Relaxed structures: amorphous SiO2/HfO2 with an oxide layer of 50% Li and 50% Tc

Each slab has the added oxide between SiO2 below and HfO2 above. Learned potentials melted, quenched and relaxed it. DFT then relaxed only its middle, for up to 12 steps.

A slab (Hf24Li4O112Si24Tc4), relaxed in r2SCAN:
168
Lattice="10.5 0 0 0 10.5 0 0 0 30" pbc="T T F"
O 3.287 2.171 5.328
O 3.533 9.895 5.272
O 1.272 0.677 5.361
O 3.229 7.18 5.622
O 9.991 2.781 5.715
O 2.45 4.68 5.839
Si 2.821 0.724 5.875
O 5.011 3.895 6.016
O 9.232 0.253 6.064
Si 0.002 1.269 6.122
O 7.404 2.807 6.172
Si 3.462 3.5 6.235
Si 3.416 8.642 6.303
Si 2.376 6.126 6.533
Si 8.826 3.444 6.643
O 8.62 5.064 6.742
O 0.836 6.633 6.695
Si 6.089 3.212 7.019
O 1.993 8.897 7.099
O 4.726 8.61 7.236
O 7.237 9.408 7.19
O 6.768 6.92 7.436
Si 8.752 9.887 7.364
O 3.221 0.674 7.482
O 9.786 8.64 7.536
Si 0.744 7.982 7.625
O 0.48 1.343 7.682
O 5.498 1.942 7.842
O 3.233 3.182 7.834
Si 7.53 5.58 7.858
Si 6.188 8.374 7.854
O 3.021 6.167 8.048
O 6.457 4.384 8.071
O 9.069 2.975 8.185
Si 3.953 1.817 8.383
O 8.807 0.345 8.683
Si 9.789 1.639 8.742
O 0.857 7.634 9.232
O 8.083 5.852 9.384
O 6.099 8.703 9.422
Si 3.237 5.809 9.661
O 0.7 8.873 9.932
O 3.971 1.779 9.972
O 4.161 4.465 9.96
O 4.197 7.032 10.134
O 10.498 1.745 10.203
O 1.991 5.64 10.616
Li 0.366 6.487 10.646
Si 5.383 7.955 10.67
Si 4.278 3.141 10.832
O 8.261 2.585 10.963
Si 7.926 6.244 10.988
Li 9.767 8.803 11.22
O 6.56 7.085 11.329
O 9.232 7.027 11.428
Si 9.699 2.12 11.542
O 5.736 3.057 11.504
O 4.767 9.048 11.704
O 7.652 4.898 11.912
Si 7.24 3.356 11.952
O 3.225 2.994 12.066
Li 2.348 6.314 12.315
O 10.449 3.304 12.38
O 2.935 0.309 12.515
O 9.409 0.855 12.538
O 2.292 8.149 12.455
Si 3.41 9.233 12.585
Si 3.026 1.787 13.114
O 7.464 2.633 13.423
O 7.309 10.124 13.719
Si 0.711 3.487 13.79
O 1.538 4.921 13.842
O 1.739 2.238 13.979
Tc 8.225 0.948 14.057
O 4.366 1.785 14.107
O 7.879 6.94 14.217
O 4.009 9.193 14.199
O 2.776 6.84 14.943
O 10.255 3.585 15.077
O 9.419 0.782 15.227
Si 1.532 5.829 15.219
O 0.078 6.683 15.173
Tc 5.313 2.375 15.522
O 5.652 4.02 15.565
Tc 8.843 6.999 15.564
O 6.781 1.432 15.662
Tc 3.861 8.171 15.681
O 5.421 7.56 16.045
O 8.722 8.55 16.18
O 1.657 5.08 16.625
O 8.229 5.841 16.742
O 2.861 9.009 16.818
O 4.333 2.004 16.884
Li 0.131 0.535 16.951
O 1.582 1.934 17.035
Hf 0.231 3.345 17.019
O 9.389 2.028 17.667
O 0.864 10.134 18.441
O 6.201 0.665 18.485
Hf 2.804 2.154 18.608
O 9.705 4.41 18.553
O 6.979 3.696 18.701
O 4.012 3.917 18.683
O 1.292 7.179 18.676
O 3.847 7.225 18.677
O 1.52 3.8 18.767
O 3.509 0.244 18.867
Hf 7.77 1.784 18.91
Hf 8.039 5.435 18.872
O 8.677 7.488 18.881
Hf 2.575 5.537 19.017
Hf 2.443 8.972 18.975
O 8.645 10.311 18.979
Si 8.099 8.885 19.52
O 6.528 8.806 19.9
O 6.38 5.744 20.016
Hf 0.002 0.202 20.126
Hf 5.137 0.39 20.116
O 1.209 1.829 20.123
Hf 5.39 3.75 20.17
Hf 5.084 7.28 20.244
Hf 0.114 3.663 20.269
Hf 0.032 7.185 20.27
O 6.45 2.017 20.572
O 9.183 2.043 20.569
O 3.954 2.114 20.565
O 1.195 5.491 20.554
O 1.158 8.94 20.6
O 9.1 5.507 20.68
O 3.881 5.552 20.683
O 3.953 9.007 20.652
O 9.122 8.882 20.804
O 5.063 0.261 22.338
O 5.064 3.758 22.338
O 5.064 7.26 22.335
O 10.314 0.251 22.352
O 10.316 3.753 22.355
O 10.316 7.255 22.355
O 2.536 0.255 22.533
O 7.788 0.265 22.545
O 2.538 3.758 22.537
O 7.79 3.761 22.543
O 2.535 7.258 22.532
O 7.792 7.263 22.544
Hf 3.655 2.008 22.819
Hf 8.906 2.011 22.839
Hf 3.654 5.51 22.819
Hf 8.907 5.511 22.839
Hf 3.654 9.008 22.817
Hf 8.906 9.014 22.838
Hf 1.074 0.254 23.932
Hf 6.315 0.263 23.927
Hf 1.075 3.755 23.934
Hf 6.316 3.762 23.926
Hf 1.074 7.256 23.934
Hf 6.316 7.263 23.924
O 5.025 2.015 24.295
O 10.283 2.005 24.308
O 5.023 5.515 24.293
O 10.279 5.503 24.312
O 5.023 9.012 24.291
O 10.279 9.011 24.311
O 2.225 2.005 24.351
O 7.466 2.014 24.361
O 2.222 5.509 24.351
O 7.463 5.513 24.356
O 2.223 9.003 24.351
O 7.463 9.014 24.357

A slab (Hf24Li4O112Si24Tc4), relaxed in r2SCAN:
168
Lattice="10.5 0 0 0 10.5 0 0 0 30" pbc="T T F"
O 6.418 1.572 5.34
O 4.098 6.416 5.341
O 6.151 4.342 5.366
O 1.29 6.825 5.385
O 8.534 3.008 5.513
O 9.166 7.465 5.485
O 7.341 9.453 5.647
O 0.769 2.7 5.912
Si 6.956 3.012 5.909
O 6.619 6.899 5.917
O 4.811 10.078 5.905
O 10.021 4.987 5.975
Si 5.498 5.743 5.973
Si 6.309 0.128 6.099
Si 10.364 6.546 6.115
Si 2.75 7.057 6.08
Si 7.791 7.989 6.2
Si 9.867 3.431 6.32
O 2.774 8.665 6.311
O 2.642 0.963 6.37
Si 3.431 10.082 6.734
Si 2.055 2.389 6.868
O 3.116 3.634 6.888
O 6.863 2.955 7.542
O 5.06 5.32 7.48
O 2.64 6.227 7.474
O 6.517 0.387 7.684
O 10.346 6.828 7.726
Si 3.524 4.917 7.833
O 8.091 8.083 7.807
O 9.66 3.035 7.895
O 3.594 10.123 8.34
O 1.585 2.335 8.426
Si 6.589 1.735 8.57
Si 9.029 7.041 8.646
O 8.13 5.674 8.82
O 5.121 2.202 9.145
Si 0.197 2.799 9.117
O 3.528 4.417 9.367
O 7.523 1.425 9.844
Si 3.354 9.82 9.904
Si 4.743 3.542 9.993
O 0.218 4.18 10.004
O 10.305 1.623 10.146
O 6.082 4.406 10.055
O 9.511 7.498 10.118
Si 7.293 5.413 10.19
O 1.773 9.684 10.284
O 4.106 8.484 10.418
O 6.713 6.846 10.665
O 3.864 0.555 10.838
O 7.236 9.503 10.964
Si 7.4 0.588 11.241
O 8.339 4.692 11.217
Si 9.926 4.449 11.41
O 4.323 3.038 11.473
Si 9.766 7.387 11.723
Si 6.92 8.076 11.698
Si 10.183 1.537 11.762
Si 4.561 1.496 11.916
Si 1.472 9.603 11.894
Si 3.974 8.014 12.018
O 8.744 0.874 12.096
O 6.12 1.132 12.078
O 10.441 5.882 12.061
O 0.324 8.498 12.156
O 0.871 0.58 12.342
O 10.218 3.1 12.302
O 3.453 6.577 12.295
O 8.331 7.656 12.465
O 5.553 8.271 12.557
O 2.867 9.16 12.611
Li 2.063 5.651 12.837
O 3.865 1.423 13.418
O 2.28 3.829 13.776
Tc 2.852 2.437 14.56
O 6.416 5.757 14.603
O 0.514 8.222 14.933
O 1.576 1.506 15.084
O 6.564 1.18 15.275
O 5.247 8.102 15.455
Li 6.537 9.57 15.616
O 8.518 9.169 15.652
O 3.749 2.909 15.924
Tc 5.571 6.479 15.858
O 4.106 5.595 16.195
Tc 9.993 8.516 16.234
O 8.746 1.641 16.743
Tc 7.088 1.43 16.884
O 9.652 7.008 16.975
O 6.575 6.482 17.267
O 0.31 9.661 17.296
O 6.325 2.936 17.378
O 6.496 10.308 17.43
O 1.533 3.344 17.52
Hf 3.009 4.596 17.804
Li 8.971 5.333 17.898
O 2.057 6.213 18.04
O 4.817 4.885 19.039
O 10.002 1.317 19.146
O 7.455 1.395 19.149
O 7.511 4.879 19.2
O 4.957 8.265 19.209
O 10.276 4.975 19.29
O 7.444 8.352 19.276
O 5.025 1.375 19.408
Hf 0.888 2.825 19.356
O 10.145 8.264 19.387
Hf 0.734 10.153 19.421
Hf 6.385 6.657 19.499
Hf 6.189 3.022 19.59
Hf 6.13 10.158 19.591
Hf 0.98 6.752 19.676
O 1.979 1.183 19.788
O 2.477 4.026 19.793
O 2.119 8.732 19.794
Li 3.738 1.257 20.843
Hf 8.791 1.373 20.803
Hf 8.892 4.838 20.809
Hf 3.763 8.261 20.795
Hf 8.77 8.361 20.848
Hf 3.841 4.906 20.907
O 2.533 6.51 20.943
O 7.696 3.095 21.021
O 7.727 6.579 21.04
O 7.642 10.157 21.026
O 10.272 3.066 21.195
O 5.092 6.575 21.209
O 4.858 9.935 21.241
O 10.24 10.133 21.217
O 5.016 3.3 21.268
O 10.23 6.574 21.339
O 3.819 1.343 22.948
O 3.819 4.846 22.948
O 3.82 8.343 22.948
O 9.069 8.342 22.95
O 9.069 1.343 22.951
O 9.069 4.844 22.95
O 6.348 1.343 23.146
O 1.097 4.84 23.148
O 6.348 4.842 23.145
O 1.098 8.341 23.147
O 6.347 8.343 23.144
O 1.097 1.341 23.15
Hf 5.236 3.093 23.431
Hf 10.485 3.09 23.436
Hf 5.235 6.593 23.43
Hf 10.485 6.59 23.435
Hf 5.237 10.094 23.432
Hf 10.486 10.089 23.435
Hf 2.572 1.34 24.535
Hf 7.822 1.341 24.535
Hf 2.573 4.839 24.535
Hf 7.822 4.842 24.535
Hf 2.574 8.339 24.534
Hf 7.821 8.342 24.534
O 3.868 3.092 24.903
O 9.118 3.093 24.909
O 3.869 6.593 24.906
O 9.118 6.593 24.91
O 3.87 10.092 24.904
O 9.118 10.091 24.908
O 1.427 3.09 24.963
O 6.677 3.094 24.959
O 1.429 6.59 24.96
O 6.677 6.593 24.957
O 1.428 10.089 24.96
O 6.677 10.093 24.957

A slab (Hf24Li4O112Si24Tc4), relaxed in r2SCAN:
168
Lattice="10.5 0 0 0 10.5 0 0 0 30" pbc="T T F"
O 2.559 4.74 5.236
O 4.433 6.752 5.25
O 5.259 4.156 5.306
O 10.474 4.151 5.573
Si 4.066 5.213 5.684
O 2.59 8.597 5.683
O 5.133 9.379 5.746
O 5.955 1.586 5.791
O 7.864 3.404 5.984
O 10.284 9.016 5.961
Si 4.122 8.143 6.089
Si 6.244 3.152 6.17
Si 1.242 4.993 6.188
O 0.971 6.608 6.219
O 7.634 10.082 6.247
Si 6.064 0.06 6.404
Si 1.165 8.214 6.39
Si 9.262 3.897 6.648
Si 8.955 9.348 6.886
O 3.843 5.244 7.283
O 9.126 5.378 7.29
O 8.441 7.936 7.46
O 5.896 3.523 7.716
O 1.379 4.453 7.739
O 4.256 7.725 7.687
O 5.434 0.229 7.904
O 9.848 2.943 7.862
O 1.408 8.662 7.923
O 6.817 6.023 8.064
Si 8.358 6.497 8.14
O 9.446 10.3 8.1
Si 3.867 6.323 8.477
Si 0.545 3.571 8.837
Si 6.134 4.733 8.777
O 7.42 1.113 9.238
O 2.464 6.631 9.234
Si 5.856 0.591 9.423
Si 1.844 8.148 9.372
Si 8.784 0.312 9.483
O 4.871 5.513 9.5
O 1.625 2.635 9.664
O 8.914 6.615 9.656
O 7.202 4.093 9.791
O 5.068 1.919 10.039
O 10.308 4.432 10.017
O 9.863 1.247 10.248
O 0.482 8.321 10.244
O 2.991 8.942 10.18
O 5.663 9.853 10.336
O 8.419 9.645 10.604
Li 6.686 8.528 10.684
Si 9.58 5.651 10.797
Si 1.988 2.122 11.183
O 2.32 0.561 11.404
Si 7.423 3.937 11.384
Si 4.943 2.384 11.58
O 8.302 5.258 11.742
Si 2.855 9.543 11.683
Si 9.697 1.801 11.77
O 8.401 2.742 11.817
O 3.352 2.88 11.785
O 0.163 6.362 11.782
Si 0.346 7.984 11.836
O 5.912 3.675 11.932
O 0.659 2.441 12.114
Si 8.487 9.722 12.259
O 1.689 8.648 12.464
O 5.42 1.245 12.6
O 9.494 8.492 12.589
O 4.189 9.422 12.56
O 9.273 0.562 12.729
O 6.97 9.546 12.81
Si 5.459 10.229 13.233
Li 3.256 3.496 13.717
O 7.754 4.427 14.253
O 3.359 1.718 14.467
O 5.092 3.794 14.636
O 2.076 4.553 14.825
O 5.291 10.24 14.806
Tc 6.467 4.546 15.315
O 5.977 6.207 15.563
O 0.983 6.775 15.928
Tc 4.125 1.534 15.991
O 5.801 1.673 16.198
Tc 1.558 5.256 16.288
Li 6.316 10.134 16.405
O 8.867 10.187 16.36
O 6.943 3.904 16.843
O 3.397 0.287 16.938
O 3.527 2.95 16.871
O 3.636 8.193 16.93
O 0.87 9.453 16.904
O 0.3 4.313 17.05
O 6.652 8.433 17.199
O 10.479 1.61 17.273
Hf 5.204 7.196 17.302
O 2.867 5.374 17.443
Tc 10.079 10.475 17.491
Hf 2.571 9.265 18.264
O 5.365 5.338 18.532
O 5.98 0.124 18.604
O 8.737 4.911 18.849
O 8.564 2.432 18.949
O 5.285 2.704 18.943
Hf 3.615 3.767 18.893
O 1.813 7.619 18.898
O 8.608 7.634 18.94
O 1.794 2.842 19.026
Hf 10.29 3.544 18.984
O 8.994 10.247 18.982
O 1.067 0.024 19.117
Hf 7.015 3.854 19.117
O 5.205 7.91 19.239
Hf 7.1 8.913 19.178
O 3.512 10.399 19.939
Hf 5.335 1.07 20.191
O 0.329 5.046 20.168
O 3.392 5.17 20.273
Hf 1.885 1.287 20.401
Hf 8.814 6.376 20.354
Hf 8.524 1.111 20.505
Hf 5.209 6.291 20.48
Hf 1.708 6.528 20.494
O 6.908 5.104 20.639
Li 4.488 8.993 20.703
O 10.436 2.132 20.797
O 3.584 2.368 20.833
O 7.003 10.314 20.808
O 6.968 2.401 20.87
O 6.988 7.603 20.944
O 10.465 7.502 21.016
O 3.498 7.562 21.064
O 1.731 1.133 22.588
O 5.229 1.134 22.588
O 8.732 1.133 22.589
O 1.729 6.384 22.587
O 5.23 6.385 22.587
O 8.731 6.384 22.586
O 1.73 3.659 22.781
O 5.23 3.659 22.783
O 8.728 3.659 22.78
O 1.729 8.911 22.779
O 5.23 8.91 22.782
O 8.73 8.91 22.78
Hf 3.479 2.544 23.071
Hf 6.979 2.545 23.072
Hf 10.478 2.544 23.07
Hf 3.479 7.795 23.069
Hf 6.979 7.795 23.07
Hf 10.479 7.794 23.069
Hf 1.73 5.13 24.17
Hf 5.23 5.131 24.17
Hf 8.73 5.131 24.17
Hf 1.73 10.38 24.171
Hf 5.231 10.381 24.172
Hf 8.731 10.38 24.172
O 3.48 1.174 24.547
O 6.98 1.173 24.546
O 10.481 1.175 24.546
O 3.479 6.425 24.543
O 6.982 6.424 24.543
O 10.479 6.425 24.543
O 3.48 3.983 24.596
O 6.979 3.982 24.599
O 10.479 3.983 24.593
O 3.479 9.233 24.595
O 6.98 9.232 24.597
O 10.48 9.232 24.595

A slab (Hf24Li4O112Si24Tc4), relaxed in r2SCAN:
168
Lattice="10.5 0 0 0 10.5 0 0 0 30" pbc="T T F"
O 8.712 0.802 5.363
O 3.571 0.845 5.529
O 0.924 1.578 5.477
O 3.072 6.178 5.518
O 9.361 3.34 5.605
O 2.744 3.464 5.618
O 8.337 8.736 5.804
O 6.132 10.405 5.761
Si 9.87 1.815 5.942
O 0.664 5.128 5.926
Si 2.43 1.911 6.046
O 8.807 6.131 6.014
O 4.128 8.732 5.988
Si 7.721 10.218 6.106
Si 2.249 4.91 6.167
Si 9.651 4.77 6.348
Si 4.583 10.281 6.287
Si 3.612 7.319 6.575
Si 8.448 7.494 6.844
O 9.931 1.533 7.546
O 4.711 6.505 7.453
O 7.008 7.413 7.538
O 2.352 7.602 7.584
O 2.51 1.845 7.674
O 7.852 10.403 7.719
O 2.392 4.998 7.792
O 4.439 0.126 7.89
O 9.295 4.494 7.921
O 9.434 7.773 8.122
O 7.606 2.42 8.214
O 6.715 4.896 8.303
Si 6.062 6.389 8.313
Si 8.604 1.15 8.399
Si 2.115 6.365 8.623
Si 3.667 1.329 8.692
Si 7.96 3.932 8.673
O 4.771 2.489 9.068
O 0.67 6.425 9.31
Si 9.963 7.444 9.58
O 8.877 0.681 9.904
O 5.932 6.726 9.898
O 2.928 0.824 9.989
O 3.035 6.491 9.993
O 8.357 4.035 10.253
O 10.313 8.858 10.284
O 8.949 6.638 10.518
Si 4.816 2.854 10.648
O 5.44 4.299 10.782
Si 9.957 10.345 10.791
O 0.697 0.813 10.895
Si 5.798 5.8 11.239
Si 2.186 1.552 11.309
Si 8.657 5.258 11.309
O 5.908 1.762 11.355
O 3.472 2.692 11.471
Si 3.02 6.658 11.629
O 1.144 2.942 11.697
O 7.226 5.62 12.027
Li 10.001 2.029 12.133
O 4.56 6.36 12.115
O 2.689 8.179 12.13
O 9.921 4.845 12.244
O 1.986 5.549 12.279
O 9.283 10.364 12.282
O 2.605 0.471 12.482
Si 0.965 4.307 12.566
O 8.21 2.553 12.763
Tc 6.622 2.018 12.996
Si 2.429 9.489 13.094
O 0.857 9.315 13.57
Si 10.015 10.241 13.748
O 5.765 3.215 13.778
O 6.618 0.617 13.965
O 10.472 1.312 14.077
O 1.012 3.753 14.113
O 3.29 9.534 14.45
O 7.065 7.155 14.561
O 9.141 9.46 14.798
Si 0.883 2.373 15.002
O 2.289 1.623 15.342
O 8.289 3.778 15.269
Li 0.247 8.384 15.336
Li 7.649 10.237 15.434
O 2.57 7.136 15.45
O 9.451 7.052 15.924
Tc 7.789 7.343 16.051
O 8.652 1.157 16.227
Hf 2.823 10.428 16.181
O 0.273 2.683 16.471
Tc 8.101 2.72 16.56
O 1.258 9.374 16.623
O 4.558 5.931 16.699
Tc 3.528 7.261 16.819
O 7.19 8.848 16.81
O 4.286 8.923 16.796
O 6.397 2.407 16.854
O 7.181 6.099 17.109
O 2.42 0.539 18.202
O 8.452 3.359 18.153
O 2.875 3.641 18.194
O 2.393 7.209 18.161
Hf 1.285 2.507 18.327
O 4.949 0.594 18.573
O 10.276 7.724 18.617
Hf 0.852 9.427 18.647
O 10.354 0.66 18.685
O 4.869 7.48 18.689
Hf 6.008 9.303 18.743
O 0.266 4.075 18.889
O 5.509 4.056 18.92
O 7.414 0.254 19.091
Hf 6.279 2.146 19.084
Li 1.005 5.8 19.114
Hf 6.239 5.932 19.055
O 7.288 7.924 19.466
O 7.947 5.553 19.904
Hf 3.618 3.941 20.011
O 2.372 9.186 20.049
Hf 3.516 0.535 20.084
Hf 9.05 0.723 20.226
O 2.423 2.232 20.233
Hf 9.271 4.012 20.176
O 2.584 5.682 20.224
Hf 3.514 7.408 20.248
Hf 9.111 7.412 20.169
O 7.77 2.438 20.371
O 4.948 2.169 20.613
O 4.977 9.341 20.56
O 9.97 9.343 20.605
O 10.266 2.265 20.734
O 10.274 5.825 20.727
O 5.067 5.916 20.692
O 3.8 0.546 22.318
O 9.053 0.541 22.317
O 3.801 4.034 22.309
O 9.056 4.052 22.309
O 3.807 7.523 22.315
O 9.059 7.552 22.307
O 1.079 0.543 22.523
O 6.325 0.544 22.512
O 1.078 4.045 22.511
O 6.33 4.043 22.497
O 1.086 7.546 22.507
O 6.332 7.54 22.498
Hf 5.209 2.295 22.799
Hf 10.466 2.295 22.801
Hf 5.21 5.79 22.793
Hf 10.466 5.798 22.794
Hf 5.217 9.289 22.796
Hf 10.466 9.293 22.806
Hf 2.551 0.541 23.906
Hf 7.797 0.545 23.897
Hf 2.55 4.041 23.898
Hf 7.794 4.047 23.889
Hf 2.549 7.537 23.9
Hf 7.8 7.543 23.889
O 1.399 2.296 24.331
O 3.84 2.294 24.275
O 6.647 2.3 24.322
O 9.086 2.301 24.263
O 1.396 5.795 24.327
O 3.839 5.781 24.269
O 6.645 5.794 24.318
O 9.086 5.802 24.26
O 1.401 9.287 24.337
O 3.841 9.285 24.263
O 6.65 9.291 24.321
O 9.089 9.294 24.273

A slab (Hf24Li4O112Si24Tc4), relaxed in r2SCAN:
168
Lattice="10.5 0 0 0 10.5 0 0 0 30" pbc="T T F"
O 4.519 5.859 5.203
O 6.736 7.377 5.342
O 4.384 8.617 5.304
O 4.951 3.143 5.537
O 5.227 0.574 5.739
O 8.844 5.83 5.68
Si 5.155 7.275 5.726
O 8.979 3.137 5.879
O 2.621 10.382 5.992
O 0.638 4.596 6.136
Si 4.517 4.554 6.194
Si 4.161 9.939 6.211
Si 8.043 7.101 6.277
O 9.036 8.365 6.339
O 8.569 0.456 6.385
O 1.422 2.11 6.447
Si 9.541 4.578 6.396
Si 5.426 1.963 6.554
Si 8.461 1.982 6.901
O 3.075 4.313 6.887
Si 1.598 0.597 7.027
Si 1.624 3.633 7.001
O 6.899 2.22 7.12
Si 9.264 9.726 7.175
O 0.322 10.137 7.22
O 5.689 4.797 7.301
O 5.017 7.252 7.352
O 7.51 6.721 7.774
O 4.508 1.939 7.908
O 4.37 9.854 7.85
O 9.303 4.631 8.029
Si 6.006 6.187 8.073
O 9.339 2.092 8.282
O 2.257 0.732 8.506
O 1.1 3.578 8.554
O 8.564 9.489 8.642
Si 3.866 0.668 8.692
Si 10.008 3.449 8.914
O 5.889 6.062 9.646
Si 8.143 9.975 10.127
O 4.173 0.575 10.258
O 6.527 10.019 10.277
O 8.531 0.994 10.481
O 9.762 3.324 10.506
Si 5.436 0.267 11.214
Si 6.386 5.964 11.17
O 8.781 8.954 11.198
Si 9.189 2.103 11.435
O 6.259 4.385 11.517
O 7.902 6.474 11.504
O 5.816 1.7 11.884
O 5.388 6.989 11.939
O 10.351 1.282 12.193
Si 8.47 7.797 12.294
Si 6.508 3.073 12.43
O 5.069 9.698 12.382
O 8.101 2.731 12.472
Si 5.593 8.249 12.948
O 9.849 7.518 13.087
O 7.207 8.311 13.23
Si 0.688 0.741 13.451
O 2.171 1.412 13.462
O 2.051 7.388 13.746
O 0.653 9.673 13.731
O 5.85 3.464 13.866
O 1.247 4.148 13.909
O 3.917 5.427 13.937
Si 0.565 8.037 14.08
O 4.642 7.95 14.219
Li 3.919 0.945 14.411
Si 3.415 6.899 14.512
O 0.146 1.736 14.699
Si 4.639 4.178 14.684
O 3.502 2.961 14.823
Tc 1.634 2.853 14.872
O 8.871 5.292 14.9
O 5.772 0.408 15.121
O 8.513 10.179 15.306
O 0.242 7.752 15.607
O 2.258 0.981 15.942
Tc 7.166 0.337 16.128
O 3.244 6.773 16.113
O 5.039 4.576 16.172
Li 9.959 9.219 16.44
O 1.303 3.406 16.475
Tc 8.844 5.825 16.492
O 7.586 1.895 16.59
O 8.231 7.399 16.585
Li 1.455 6.949 16.996
O 10.356 5.501 17.343
O 7.722 4.817 17.37
O 3.557 9.678 17.44
O 6.889 9.796 17.515
Tc 2.394 0.516 17.595
Hf 4.195 5.67 17.627
O 0.936 9.808 17.658
O 3.462 1.709 18.221
O 2.42 5.286 18.322
O 1.032 1.669 18.619
Hf 0.7 3.784 18.702
O 5.02 7.218 18.731
O 6.152 2.066 18.922
O 5.402 4.71 19.035
O 9.214 3.035 19.057
Hf 7.26 3.663 19.148
O 9.164 10.427 19.071
O 2.026 7.723 19.155
O 9.183 7.932 19.208
Hf 3.833 8.815 19.365
Hf 7.533 9.287 19.507
Hf 0.406 9.232 19.588
O 2.478 10.281 19.747
O 5.465 9.915 19.766
Li 3.953 3.714 19.948
O 2.131 3.547 19.981
O 0.178 5.344 20.085
O 7.498 5.334 20.375
Hf 2.038 6.202 20.53
Hf 5.777 1.222 20.646
Hf 9.21 1.4 20.563
Hf 1.977 1.614 20.634
Hf 5.536 6.261 20.58
Hf 9.12 6.54 20.649
O 3.82 5.351 20.924
O 0.325 0.134 20.968
O 7.555 0.124 20.956
O 7.262 7.803 20.973
O 3.97 2.135 21.082
O 7.37 2.655 21.064
O 0.397 7.724 21.126
O 3.969 7.853 21.098
O 0.241 2.612 21.192
O 2.12 6.627 22.736
O 5.614 6.623 22.74
O 9.112 6.624 22.737
O 2.124 1.371 22.761
O 5.616 1.369 22.762
O 9.111 1.369 22.763
O 2.12 3.898 22.946
O 2.123 9.154 22.934
O 5.625 9.152 22.937
O 9.12 9.153 22.935
O 5.616 3.896 22.957
O 9.117 3.895 22.952
Hf 0.369 2.783 23.244
Hf 3.868 2.78 23.248
Hf 7.365 2.781 23.25
Hf 0.371 8.038 23.215
Hf 3.872 8.035 23.216
Hf 7.371 8.034 23.219
Hf 2.123 0.114 24.339
Hf 5.623 0.113 24.341
Hf 9.121 0.113 24.34
Hf 2.12 5.376 24.325
Hf 5.616 5.376 24.332
Hf 9.118 5.375 24.327
O 0.37 1.409 24.714
O 3.87 1.408 24.723
O 7.365 1.41 24.724
O 0.367 6.668 24.686
O 3.865 6.667 24.694
O 7.365 6.668 24.695
O 0.37 4.228 24.761
O 3.865 4.225 24.769
O 7.368 4.228 24.767
O 0.372 9.465 24.753
O 3.874 9.464 24.753
O 7.375 9.465 24.758
